Relaxed structures from a DFT study of CoCp2 adsorbed on TiN(111), with a full layer of O in the places of the next N

They can include metastable forms and reference structures, such as a clean host or a free molecule. Learned potentials proposed many of the starting structures, and made any amorphous part.

A slab (C10CoH10N36O24Ti48, net moment 0.2 μB), relaxed in r2SCAN+rVV10 with the first 48 atoms held:
129
Lattice="10.3475 0 0 -5.1737 8.9612 0 0 0 30" pbc="T T F"
O 1.725 0 5
O 6.898 0 5
O -0.862 1.494 5
O 4.311 1.494 5
O 1.725 2.987 5
O 6.898 2.987 5
O -0.862 4.481 5
O 4.311 4.481 5
O -3.449 5.974 5
O 1.725 5.974 5
O -0.862 7.468 5
O 4.311 7.468 5
Ti 3.449 0 5.95
Ti 8.623 0 5.95
Ti 0.862 1.494 5.95
Ti 6.036 1.494 5.95
Ti -1.725 2.987 5.95
Ti 3.449 2.987 5.95
Ti 0.862 4.481 5.95
Ti 6.036 4.481 5.95
Ti -1.725 5.974 5.95
Ti 3.449 5.974 5.95
Ti -4.311 7.468 5.95
Ti 0.862 7.468 5.95
N 0 0 7.17
N 5.174 0 7.17
N 2.587 1.494 7.17
N 7.761 1.494 7.17
N 0 2.987 7.17
N 5.174 2.987 7.17
N -2.587 4.481 7.17
N 2.587 4.481 7.17
N 0 5.974 7.17
N 5.174 5.974 7.17
N -2.587 7.468 7.17
N 2.587 7.468 7.17
Ti 1.725 0 8.389
Ti 6.898 0 8.389
Ti -0.862 1.494 8.389
Ti 4.311 1.494 8.389
Ti 1.725 2.987 8.389
Ti 6.898 2.987 8.389
Ti -0.862 4.481 8.389
Ti 4.311 4.481 8.389
Ti -3.449 5.974 8.389
Ti 1.725 5.974 8.389
Ti -0.862 7.468 8.389
Ti 4.311 7.468 8.389
N 3.449 0.001 9.612
N 8.623 0.001 9.612
N 0.863 1.494 9.612
N 6.036 1.493 9.611
N -1.724 2.987 9.607
N 3.449 2.987 9.61
N 0.864 4.481 9.611
N 6.035 4.482 9.609
N -1.724 5.976 9.609
N 3.45 5.976 9.612
N -4.312 7.47 9.61
N 0.864 7.468 9.61
Ti 0.001 0 10.829
Ti 2.589 1.497 10.829
Ti 7.763 1.498 10.826
Ti -0.004 2.989 10.825
Ti 5.173 2.988 10.823
Ti -2.585 4.48 10.821
Ti 2.59 4.479 10.825
Ti 0.001 5.977 10.822
Ti 5.177 5.978 10.825
Ti -2.59 7.468 10.824
Ti 2.585 7.469 10.828
Ti 0.002 8.96 10.824
N 1.725 0.001 12.065
N -0.86 1.493 12.063
N 4.309 1.496 12.062
N 1.727 2.987 12.063
N 6.9 2.986 12.052
N -0.859 4.48 12.052
N 4.307 4.481 12.059
N -3.451 5.98 12.053
N 1.726 5.978 12.062
N -0.858 7.473 12.058
N 4.313 7.469 12.065
N 1.726 8.96 12.063
Ti 3.45 0.007 13.298
Ti 8.626 0.014 13.299
Ti 0.864 1.507 13.3
Ti 6.037 1.499 13.279
Ti -1.722 2.998 13.279
Ti 3.46 2.997 13.315
Ti 0.871 4.492 13.281
Ti 6.049 4.486 13.259
Ti -1.722 5.974 13.258
Ti 3.46 5.984 13.298
Ti -4.306 7.477 13.305
Ti 0.865 7.473 13.315
O 2.588 1.495 14.245
O 5.177 2.989 14.245
O 2.589 4.479 14.246
O -0.005 5.973 14.245
O 2.584 7.466 14.246
O -5.174 8.96 14.248
O -0.001 8.957 14.246
O 7.756 1.502 14.254
O -0.006 2.995 14.254
O -2.587 4.48 14.251
O 5.179 5.969 14.254
O -2.585 7.46 14.253
H 7.033 2.613 16.109
H -0.607 4.176 16.116
H 5.671 4.935 16.211
H -1.952 6.509 16.203
C 6.682 3.102 17.006
C -0.861 4.727 17.009
C 5.961 4.332 17.06
C -1.575 5.962 17.056
Co 7.742 4.502 18.041
C 6.911 2.666 18.34
C -0.599 4.319 18.347
C 5.749 4.658 18.428
C -1.758 6.314 18.421
H 7.463 1.784 18.628
H -0.107 3.405 18.64
H 5.265 5.55 18.796
H -2.296 7.177 18.783
C 6.353 3.638 19.225
C -1.169 5.29 19.224
H 6.397 3.616 20.303
H -1.174 5.247 20.303

A slab (C10CoH10N36O24Ti48, net moment 0.2 μB), relaxed in r2SCAN+rVV10 with the first 48 atoms held:
129
Lattice="10.3475 0 0 -5.1737 8.9612 0 0 0 30" pbc="T T F"
O 1.725 0 5
O 6.898 0 5
O -0.862 1.494 5
O 4.311 1.494 5
O 1.725 2.987 5
O 6.898 2.987 5
O -0.862 4.481 5
O 4.311 4.481 5
O -3.449 5.974 5
O 1.725 5.974 5
O -0.862 7.468 5
O 4.311 7.468 5
Ti 3.449 0 5.95
Ti 8.623 0 5.95
Ti 0.862 1.494 5.95
Ti 6.036 1.494 5.95
Ti -1.725 2.987 5.95
Ti 3.449 2.987 5.95
Ti 0.862 4.481 5.95
Ti 6.036 4.481 5.95
Ti -1.725 5.974 5.95
Ti 3.449 5.974 5.95
Ti -4.311 7.468 5.95
Ti 0.862 7.468 5.95
N 0 0 7.17
N 5.174 0 7.17
N 2.587 1.494 7.17
N 7.761 1.494 7.17
N 0 2.987 7.17
N 5.174 2.987 7.17
N -2.587 4.481 7.17
N 2.587 4.481 7.17
N 0 5.974 7.17
N 5.174 5.974 7.17
N -2.587 7.468 7.17
N 2.587 7.468 7.17
Ti 1.725 0 8.389
Ti 6.898 0 8.389
Ti -0.862 1.494 8.389
Ti 4.311 1.494 8.389
Ti 1.725 2.987 8.389
Ti 6.898 2.987 8.389
Ti -0.862 4.481 8.389
Ti 4.311 4.481 8.389
Ti -3.449 5.974 8.389
Ti 1.725 5.974 8.389
Ti -0.862 7.468 8.389
Ti 4.311 7.468 8.389
N 3.45 0.001 9.61
N 0.863 1.493 9.609
N 6.036 1.494 9.612
N -1.725 2.987 9.609
N 3.451 2.988 9.611
N 0.863 4.482 9.608
N 6.036 4.482 9.61
N -1.725 5.976 9.611
N 3.45 5.975 9.613
N -4.311 7.468 9.612
N 0.863 7.468 9.613
N 3.448 8.96 9.61
Ti 5.173 0.001 10.829
Ti 10.344 0.002 10.825
Ti 2.588 1.493 10.823
Ti 7.764 1.492 10.825
Ti 0.001 2.989 10.821
Ti 5.176 2.99 10.826
Ti -2.588 4.482 10.823
Ti 2.584 4.481 10.825
Ti 0.001 5.972 10.825
Ti 5.175 5.974 10.828
Ti -2.586 7.471 10.826
Ti 2.588 7.469 10.829
N 6.899 0 12.065
N 4.312 1.492 12.062
N 9.483 1.49 12.053
N 1.728 2.99 12.052
N 6.894 2.989 12.059
N -0.861 4.485 12.052
N 4.313 4.483 12.063
N 1.726 5.977 12.063
N 6.896 5.974 12.062
N -0.861 7.47 12.063
N 4.311 7.468 12.065
N -3.445 8.958 12.059
Ti 3.451 0.014 13.313
Ti 8.627 0.007 13.3
Ti 0.863 1.509 13.258
Ti 6.045 1.501 13.298
Ti -1.712 2.996 13.257
Ti 3.459 2.993 13.283
Ti 0.865 4.486 13.282
Ti 6.048 4.489 13.313
Ti -1.724 5.986 13.285
Ti 3.452 5.979 13.302
Ti -4.309 7.478 13.297
Ti 0.866 7.472 13.302
O 2.581 1.494 14.245
O 5.175 2.987 14.246
O -2.583 4.476 14.245
O 5.174 5.971 14.246
O -2.587 7.469 14.246
O 2.586 7.465 14.248
O -0.003 8.96 14.246
O 0.001 0.005 14.253
O 7.764 1.496 14.252
O 0 2.986 14.25
O 2.58 4.47 14.255
O -0.005 5.963 14.255
H 1.962 3.244 16.137
H -0.749 4.804 16.147
H 0.633 0.9 16.187
H 8.257 2.468 16.179
C 1.002 1.439 17.049
C 1.707 2.68 17.023
C 8.532 3.054 17.045
C -1.106 4.293 17.029
Co -0.046 2.878 18.046
C 0.815 1.068 18.409
C 8.304 2.695 18.402
C 1.957 3.074 18.367
C -0.898 4.699 18.376
H 7.823 1.79 18.741
H 2.439 3.988 18.675
H -0.358 5.578 18.692
H 0.282 0.196 18.755
C 1.388 2.087 19.228
C -1.46 3.702 19.23
H 1.375 2.117 20.307
H -1.431 3.699 20.308

A slab (C10CoH10N36O24Ti48, net moment 0.2 μB), relaxed in r2SCAN+rVV10 with the first 48 atoms held:
129
Lattice="10.3475 0 0 -5.1737 8.9612 0 0 0 30" pbc="T T F"
O 1.725 0 5
O 6.898 0 5
O -0.862 1.494 5
O 4.311 1.494 5
O 1.725 2.987 5
O 6.898 2.987 5
O -0.862 4.481 5
O 4.311 4.481 5
O -3.449 5.974 5
O 1.725 5.974 5
O -0.862 7.468 5
O 4.311 7.468 5
Ti 3.449 0 5.95
Ti 8.623 0 5.95
Ti 0.862 1.494 5.95
Ti 6.036 1.494 5.95
Ti -1.725 2.987 5.95
Ti 3.449 2.987 5.95
Ti 0.862 4.481 5.95
Ti 6.036 4.481 5.95
Ti -1.725 5.974 5.95
Ti 3.449 5.974 5.95
Ti -4.311 7.468 5.95
Ti 0.862 7.468 5.95
N 0 0 7.17
N 5.174 0 7.17
N 2.587 1.494 7.17
N 7.761 1.494 7.17
N 0 2.987 7.17
N 5.174 2.987 7.17
N -2.587 4.481 7.17
N 2.587 4.481 7.17
N 0 5.974 7.17
N 5.174 5.974 7.17
N -2.587 7.468 7.17
N 2.587 7.468 7.17
Ti 1.725 0 8.389
Ti 6.898 0 8.389
Ti -0.862 1.494 8.389
Ti 4.311 1.494 8.389
Ti 1.725 2.987 8.389
Ti 6.898 2.987 8.389
Ti -0.862 4.481 8.389
Ti 4.311 4.481 8.389
Ti -3.449 5.974 8.389
Ti 1.725 5.974 8.389
Ti -0.862 7.468 8.389
Ti 4.311 7.468 8.389
N 3.449 0 9.61
N 8.624 0.001 9.61
N 0.863 1.494 9.612
N 6.037 1.494 9.609
N -1.723 2.989 9.611
N 3.449 2.988 9.609
N 0.863 4.482 9.61
N 6.037 4.482 9.608
N -1.724 5.976 9.612
N 3.449 5.977 9.611
N -4.311 7.469 9.612
N 0.863 7.469 9.612
Ti -0.001 0.002 10.829
Ti 5.171 0.003 10.825
Ti 2.59 1.493 10.825
Ti 7.762 1.494 10.823
Ti 0.003 2.99 10.826
Ti 5.175 2.989 10.821
Ti 2.587 4.482 10.823
Ti 7.758 4.482 10.824
Ti 0.002 5.975 10.829
Ti 5.176 5.973 10.824
Ti -2.585 7.47 10.83
Ti 2.588 7.472 10.825
N 1.726 0.002 12.066
N -0.86 1.493 12.062
N 4.31 1.492 12.054
N 1.721 2.99 12.059
N 6.902 2.991 12.051
N -0.86 4.484 12.062
N 4.313 4.486 12.051
N -3.447 5.979 12.062
N 1.723 5.975 12.062
N -0.861 7.47 12.066
N 4.313 7.472 12.062
N 1.729 8.959 12.059
Ti 3.455 0.009 13.302
Ti 8.625 0.016 13.313
Ti 0.872 1.502 13.3
Ti 6.038 1.511 13.26
Ti -1.713 2.994 13.281
Ti 3.463 2.997 13.26
Ti 0.875 4.49 13.313
Ti 6.04 4.488 13.277
Ti -1.721 5.981 13.302
Ti 3.45 5.988 13.282
Ti -4.307 7.474 13.301
Ti 0.865 7.481 13.299
O 10.345 0 14.246
O 7.756 1.497 14.245
O 0.002 2.989 14.246
O 2.592 4.478 14.245
O 0.001 5.972 14.246
O -2.587 7.467 14.248
O 2.588 7.471 14.246
O 5.176 0.008 14.255
O 2.592 1.499 14.255
O 5.175 2.989 14.25
O 7.755 4.473 14.253
O 5.17 5.965 14.253
H 7.183 3.329 16.103
H 4.472 4.883 16.107
H 5.855 0.986 16.22
H 3.128 2.549 16.217
C 6.938 2.783 17.003
C 4.126 4.393 17.005
C 6.234 1.543 17.065
C 3.415 3.157 17.064
Co 5.198 3.004 18.043
C 7.205 3.206 18.335
C 4.353 4.835 18.338
C 6.063 1.202 18.436
C 3.207 2.833 18.433
H 7.692 4.127 18.616
H 4.899 5.721 18.622
H 5.534 0.339 18.809
H 2.731 1.939 18.804
C 6.647 2.239 19.225
C 3.803 3.861 19.226
H 6.646 2.292 20.303
H 3.847 3.885 20.304

A slab (C10CoH10N36O24Ti48), relaxed in rev-vdW-DF2 with the first 48 atoms held:
129
Lattice="10.362 0 0 -5.181 8.9737 0 0 0 30.042" pbc="T T F"
O 1.727 0 5.007
O 6.908 0 5.007
O -0.863 1.496 5.007
O 4.317 1.496 5.007
O 1.727 2.991 5.007
O 6.908 2.991 5.007
O -0.863 4.487 5.007
O 4.317 4.487 5.007
O -3.454 5.982 5.007
O 1.727 5.982 5.007
O -0.863 7.479 5.007
O 4.317 7.479 5.007
Ti 3.454 0 5.958
Ti 8.635 0 5.958
Ti 0.863 1.496 5.958
Ti 6.045 1.496 5.958
Ti -1.727 2.991 5.958
Ti 3.454 2.991 5.958
Ti 0.863 4.487 5.958
Ti 6.045 4.487 5.958
Ti -1.727 5.982 5.958
Ti 3.454 5.982 5.958
Ti -4.317 7.479 5.958
Ti 0.863 7.479 5.958
N 0 0 7.18
N 5.181 0 7.18
N 2.591 1.496 7.18
N 7.772 1.496 7.18
N 0 2.991 7.18
N 5.181 2.991 7.18
N -2.591 4.487 7.18
N 2.591 4.487 7.18
N 0 5.982 7.18
N 5.181 5.982 7.18
N -2.591 7.479 7.18
N 2.591 7.479 7.18
Ti 1.727 0 8.401
Ti 6.908 0 8.401
Ti -0.863 1.496 8.401
Ti 4.317 1.496 8.401
Ti 1.727 2.991 8.401
Ti 6.908 2.991 8.401
Ti -0.863 4.487 8.401
Ti 4.317 4.487 8.401
Ti -3.454 5.982 8.401
Ti 1.727 5.982 8.401
Ti -0.863 7.479 8.401
Ti 4.317 7.479 8.401
N 8.636 0.001 9.623
N 0.864 1.496 9.625
N 6.045 1.495 9.621
N -1.725 2.992 9.624
N 3.453 2.992 9.622
N 0.864 4.488 9.623
N 6.045 4.488 9.621
N -1.726 5.983 9.625
N 3.454 5.984 9.624
N -4.317 7.479 9.625
N 0.864 7.478 9.625
N -1.728 8.973 9.623
Ti 0 0.001 10.844
Ti 5.179 0.002 10.84
Ti 2.593 1.494 10.84
Ti 7.773 1.495 10.838
Ti 0.002 2.994 10.841
Ti 5.182 2.993 10.835
Ti 2.589 4.488 10.838
Ti 7.769 4.487 10.84
Ti 0.001 5.982 10.844
Ti 5.183 5.981 10.841
Ti -2.59 7.479 10.845
Ti 2.592 7.481 10.841
N 1.727 -0.001 12.079
N -0.863 1.493 12.076
N 4.315 1.492 12.067
N 1.722 2.992 12.073
N 6.911 2.994 12.066
N -0.862 4.489 12.078
N 4.319 4.491 12.067
N -3.452 5.985 12.078
N 1.725 5.982 12.077
N -0.864 7.477 12.079
N 4.319 7.48 12.078
N 1.731 8.97 12.073
Ti 3.458 0.005 13.315
Ti 8.636 0.012 13.328
Ti 0.871 1.501 13.315
Ti 6.045 1.51 13.273
Ti -1.718 2.996 13.3
Ti 3.466 2.999 13.273
Ti 0.874 4.493 13.329
Ti 6.047 4.49 13.299
Ti -1.726 5.985 13.321
Ti 3.454 5.992 13.303
Ti -4.315 7.48 13.32
Ti 0.865 7.487 13.313
O 5.182 0.005 14.279
O 2.595 1.498 14.279
O 7.765 1.496 14.27
O 0.001 2.99 14.273
O 5.181 2.989 14.275
O 2.595 4.481 14.272
O 7.764 4.475 14.283
O 0 5.979 14.274
O 5.175 5.97 14.283
O -2.591 7.476 14.276
O 2.59 7.479 14.274
O 5.178 8.972 14.273
H 5.814 0.802 16.234
H 3.061 2.363 16.238
H 7.139 3.166 16.195
H 4.396 4.72 16.211
C 6.182 1.345 17.105
C 6.881 2.593 17.084
C 3.341 2.95 17.112
C 4.045 4.196 17.098
Co 5.121 2.78 18.118
C 7.127 2.985 18.437
C 5.994 0.968 18.471
C 3.12 2.584 18.476
C 4.258 4.599 18.454
H 5.466 0.082 18.816
H 2.638 1.671 18.816
H 7.613 3.905 18.751
H 4.794 5.489 18.772
C 6.573 1.984 19.299
C 3.692 3.599 19.31
H 6.568 2.005 20.386
H 3.716 3.598 20.397

A slab (C10CoH10N36O24Ti48, net moment 0.3 μB), relaxed in vdW-DF2 with the first 48 atoms held:
129
Lattice="10.6041 0 0 -5.3021 9.1834 0 0 0 30.744" pbc="T T F"
O 1.768 0 5.124
O 7.069 0 5.124
O -0.883 1.531 5.124
O 4.418 1.531 5.124
O 1.768 3.061 5.124
O 7.069 3.061 5.124
O -0.883 4.592 5.124
O 4.418 4.592 5.124
O -3.535 6.122 5.124
O 1.768 6.122 5.124
O -0.883 7.653 5.124
O 4.418 7.653 5.124
Ti 3.534 0 6.098
Ti 8.837 0 6.098
Ti 0.883 1.531 6.098
Ti 6.186 1.531 6.098
Ti -1.768 3.061 6.098
Ti 3.534 3.061 6.098
Ti 0.883 4.592 6.098
Ti 6.186 4.592 6.098
Ti -1.768 6.122 6.098
Ti 3.534 6.122 6.098
Ti -4.418 7.653 6.098
Ti 0.883 7.653 6.098
N 0 0 7.348
N 5.302 0 7.348
N 2.651 1.531 7.348
N 7.953 1.531 7.348
N 0 3.061 7.348
N 5.302 3.061 7.348
N -2.651 4.592 7.348
N 2.651 4.592 7.348
N 0 6.122 7.348
N 5.302 6.122 7.348
N -2.651 7.653 7.348
N 2.651 7.653 7.348
Ti 1.768 0 8.597
Ti 7.069 0 8.597
Ti -0.883 1.531 8.597
Ti 4.418 1.531 8.597
Ti 1.768 3.061 8.597
Ti 7.069 3.061 8.597
Ti -0.883 4.592 8.597
Ti 4.418 4.592 8.597
Ti -3.535 6.122 8.597
Ti 1.768 6.122 8.597
Ti -0.883 7.653 8.597
Ti 4.418 7.653 8.597
N 8.838 0.002 9.839
N 6.186 1.531 9.849
N 3.534 3.062 9.849
N 0.884 4.594 9.839
N 6.187 4.594 9.836
N -1.768 9.182 9.839
N 0.883 1.531 9.853
N -1.765 3.063 9.851
N -1.767 6.124 9.853
N 3.535 6.125 9.851
N -4.418 7.654 9.853
N 0.884 7.653 9.853
Ti 5.281 0.003 11.089
Ti 10.585 0.002 11.096
Ti 2.663 1.514 11.089
Ti 7.965 1.516 11.09
Ti 0.013 3.081 11.094
Ti 5.312 3.08 11.086
Ti 2.632 4.595 11.09
Ti 7.933 4.593 11.091
Ti 0.011 6.107 11.096
Ti 5.313 6.106 11.091
Ti -2.641 7.67 11.103
Ti 2.661 7.675 11.093
N 4.413 1.522 12.348
N 7.068 3.071 12.343
N 4.427 4.596 12.343
N 1.776 0.002 12.358
N 9.717 1.523 12.357
N 1.76 3.07 12.351
N -0.874 4.595 12.356
N 1.762 6.117 12.356
N 7.067 6.119 12.357
N -0.887 7.662 12.358
N 4.416 7.663 12.355
N 1.778 9.182 12.351
Ti 0.893 1.537 13.589
Ti 6.184 1.549 13.557
Ti -1.757 3.07 13.579
Ti 3.551 3.069 13.557
Ti -1.77 6.126 13.598
Ti 3.536 6.137 13.577
Ti -4.415 7.653 13.598
Ti 0.884 7.665 13.59
Ti 3.539 0.008 13.723
Ti 8.84 0.015 13.74
Ti 0.894 4.603 13.739
Ti 6.191 4.604 13.685
O 5.293 0.009 14.589
O 10.59 0.001 14.584
O 2.662 1.528 14.589
O 7.953 1.523 14.582
O 0.01 3.075 14.582
O 5.308 3.074 14.579
O 2.643 4.589 14.581
O 7.937 4.581 14.59
O 0.007 6.111 14.584
O 5.3 6.104 14.59
O -2.644 7.666 14.586
O 2.658 7.669 14.582
H 7.335 3.298 16.606
H 4.43 4.976 16.6
H 5.984 0.956 16.673
H 3.073 2.638 16.67
C 6.34 1.508 17.529
C 7.058 2.753 17.493
C 3.371 3.224 17.525
C 4.092 4.466 17.488
Co 5.226 3.01 18.52
C 7.31 3.158 18.841
C 4.314 4.891 18.835
C 6.149 1.148 18.899
C 3.151 2.882 18.895
H 7.814 4.062 19.143
H 4.846 5.779 19.137
H 5.625 0.275 19.254
H 2.655 1.993 19.251
C 6.731 2.177 19.715
C 3.75 3.902 19.71
H 6.734 2.207 20.793
H 3.773 3.921 20.788
